Relaxed structures from a DFT study of Al on N's site in AlN (P63mc)

They can include metastable forms, forms that only their symmetry keeps from distorting, and reference structures, such as a clean host or a free molecule. Many lattices were held, and may come from another functional. Learned potentials proposed many of the starting structures, and made any amorphous part.

A supercell with the defect (81 Al and 79 N atoms, charge +3, net moment 1 μB), relaxed in HSE06:
160
Lattice="-12.4285 0 0 6.2142 -5.3817 9.9579 -1.5536 13.4542 0" pbc="T T T"
Al -6.226 1.802 0.043
Al -3.1 1.801 0.042
Al -4.66 4.478 0.007
Al -6.185 7.173 -0.001
Al -7.749 9.888 0.028
Al -4.664 9.872 0.018
Al -1.565 9.885 0.001
Al -9.326 12.56 0.032
Al -6.214 12.568 0.032
Al -3.12 12.55 0.013
Al -10.718 6.207 1.513
N -10.864 4.401 1.775
N -9.243 7.208 1.789
N -10.873 -0.909 1.893
N -7.768 -0.9 1.923
N -4.662 -0.893 1.928
N -1.563 -0.904 1.907
N -9.313 1.775 1.893
N -6.218 1.798 1.933
N -3.102 1.798 1.933
N -0.002 1.764 1.889
N -7.77 4.485 1.888
N -4.655 4.483 1.911
N -1.547 4.475 1.895
N -6.209 7.171 1.899
N -3.115 7.188 1.896
N -10.874 9.86 1.895
N -7.767 9.867 1.917
N -4.663 9.867 1.913
N -1.547 9.853 1.897
N 0.09 7.095 1.996
Al 0.001 3.539 2.44
Al -1.626 6.255 2.397
Al -10.866 0.882 2.48
Al -7.762 0.891 2.509
Al -4.662 0.9 2.512
Al -1.56 0.885 2.499
Al -9.301 3.559 2.464
Al -6.214 3.588 2.5
Al -3.112 3.58 2.504
Al -7.757 6.271 2.471
Al -4.673 6.273 2.48
Al -9.321 8.976 2.472
Al -6.215 8.966 2.491
Al -3.111 8.988 2.487
Al 0.009 9.016 2.51
Al -10.874 11.667 2.496
Al -7.766 11.664 2.508
Al -4.669 11.662 2.505
Al -1.556 11.672 2.48
Al 0.62 6.221 3.718
N -9.32 -1.775 4.394
N -6.213 -1.798 4.413
N -3.117 -1.797 4.409
N -0.022 -1.728 4.375
N -7.747 0.893 4.411
N -4.657 0.906 4.425
N -1.569 0.912 4.401
N 1.562 0.902 4.383
N -9.287 3.544 4.368
N -6.211 3.597 4.406
N -3.089 3.617 4.41
N -0.002 3.565 4.358
N -7.82 6.281 4.375
N -4.65 6.281 4.379
N -1.362 6.309 4.351
N -9.356 8.969 4.371
N -6.226 8.957 4.386
N -3.099 8.974 4.389
N -0.064 9.135 4.397
Al -7.764 -0.896 4.983
Al -4.664 -0.894 4.996
Al -1.576 -0.875 4.973
Al 1.553 -0.885 4.979
Al -9.3 1.755 4.982
Al -6.208 1.799 5
Al -3.109 1.807 4.994
Al -0.002 1.756 4.971
Al 1.598 4.274 5.026
Al -7.768 4.482 4.98
Al -4.661 4.491 4.982
Al -1.529 4.467 5.003
Al -9.31 7.229 5.005
Al -6.228 7.174 4.973
Al -3.138 7.196 4.969
Al -7.772 9.861 4.969
Al -4.68 9.86 4.975
Al 1.55 9.913 5
Al -1.624 9.991 4.988
Al -0.296 7.599 5.332
N -6.23 -3.612 6.864
N -3.106 -3.612 6.867
N 0 -3.583 6.884
N 3.094 -3.583 6.896
N -7.776 -0.894 6.884
N -4.66 -0.9 6.927
N -1.547 -0.899 6.865
N 1.551 -0.893 6.88
N -6.201 1.793 6.936
N -3.102 1.803 6.922
N 0.014 1.808 6.863
N 3.111 1.8 6.885
N -7.774 4.487 6.878
N -4.662 4.497 6.876
N -1.534 4.509 6.879
N 1.552 4.492 6.873
N -9.355 7.166 6.866
N -6.225 7.166 6.866
N -3.085 7.167 6.852
N -0.043 7.239 7.064
Al -6.239 -1.821 7.433
Al -3.081 -1.82 7.433
Al -1.523 0.887 7.435
Al -3.103 3.622 7.444
Al 0.002 -1.781 7.478
Al 3.101 -1.783 7.476
Al -7.777 0.89 7.462
Al -4.646 0.892 7.469
Al 1.557 0.897 7.466
Al -6.213 3.609 7.46
Al -0.003 3.585 7.488
Al 3.118 3.588 7.485
Al -7.777 6.278 7.47
Al -4.666 6.288 7.464
Al 1.537 6.284 7.496
Al -6.221 8.961 7.458
Al -3.105 8.967 7.476
Al 3.09 8.971 7.481
Al -1.584 6.27 7.555
Al -0.002 9.058 7.604
N -6.254 -1.841 9.33
N -3.063 -1.836 9.325
N -1.499 0.881 9.325
N -3.09 3.646 9.334
N -4.661 -4.49 9.357
N -1.538 -4.5 9.37
N 4.641 -4.501 9.372
N 0.008 -1.8 9.374
N 3.103 -1.798 9.376
N 1.564 0.891 9.367
N 4.653 0.89 9.389
N -6.213 3.602 9.378
N 0.001 3.588 9.378
N 3.105 3.593 9.375
N -7.778 6.284 9.364
N -4.658 6.29 9.361
N -1.56 6.285 9.419
N 1.544 6.274 9.382
N 1.553 -4.458 9.452
N -4.63 0.886 9.518
Al -4.659 -1.076 9.81
Al -2.949 1.886 9.82
Al -6.228 -3.634 9.946
Al -1.537 -0.908 9.942
Al 4.651 -0.923 9.94
Al -6.273 1.833 9.859
Al 3.086 1.803 9.943
Al -3.092 -3.624 9.951
Al -4.652 4.509 9.954
Al -6.217 7.174 9.953
